Relaxed structures: Pm-3m CsAu(110) on Pm-3m RbAu(110)

1 cell of CsAu(110) on 1 of RbAu(110), with [001] along [001]; the film is strained by −3.9% and −3.9% in the plane and +2.2% along its normal. The learned potential PET-MAD placed the film on the substrate, for up to three pairs of terminations. DFT then relaxed up to 6 Å on each side of the interface, with the rest of the substrate held and the rest of the film rigid, and the same atoms of each slab alone.

The interface (16 Au, 8 Cs and 8 Rb atoms), relaxed in r2SCAN+rVV10:
32
Lattice="4.0465 0 0 0 5.7226 0 0 0 57.6" pbc="T T F"
Rb 4.043 2.87 6.704
Au 2.016 0.012 6.886
Rb 4.043 0.004 9.637
Au 2.021 2.867 9.557
Au 2.023 0 12.441
Rb 0 2.861 12.441
Rb 0 0 15.303
Au 2.023 2.861 15.303
Au 2.023 0 18.164
Rb 0 2.861 18.164
Rb 0 0 21.025
Au 2.023 2.861 21.025
Rb 0.008 2.834 23.844
Au 2.03 5.696 23.865
Au 2.036 2.822 26.649
Rb 0.012 5.69 26.691
Au 2.04 0.046 29.559
Cs 0.018 2.9 29.62
Cs 0.022 0.024 32.605
Au 2.04 2.889 32.644
Au 2.058 0.004 35.642
Cs 0.035 2.865 35.642
Cs 0.035 0.004 38.686
Au 2.058 2.865 38.686
Au 2.058 0.004 41.73
Cs 0.035 2.865 41.73
Cs 0.035 0.004 44.774
Au 2.058 2.865 44.774
Cs 0.032 2.863 47.749
Au 2.058 0.005 47.86
Au 2.054 2.867 50.677
Cs 0.036 0.004 50.896

The strained slab of Pm-3m CsAu(110) alone (8 Au and 8 Cs atoms), relaxed in r2SCAN+rVV10:
16
Lattice="4.0465 0 0 0 5.7226 0 0 0 34.56" pbc="T T F"
Cs 0.036 2.866 6.593
Au 2.055 0.006 6.806
Au 2.056 2.863 9.629
Cs 0.035 0.001 9.734
Au 2.058 0.004 12.713
Cs 0.035 2.865 12.713
Cs 0.035 0.004 15.757
Au 2.058 2.865 15.757
Au 2.058 0.004 18.801
Cs 0.035 2.865 18.801
Cs 0.035 0.004 21.845
Au 2.058 2.865 21.845
Cs 0.032 2.863 24.821
Au 2.058 0.005 24.931
Au 2.054 2.867 27.748
Cs 0.036 0.004 27.967
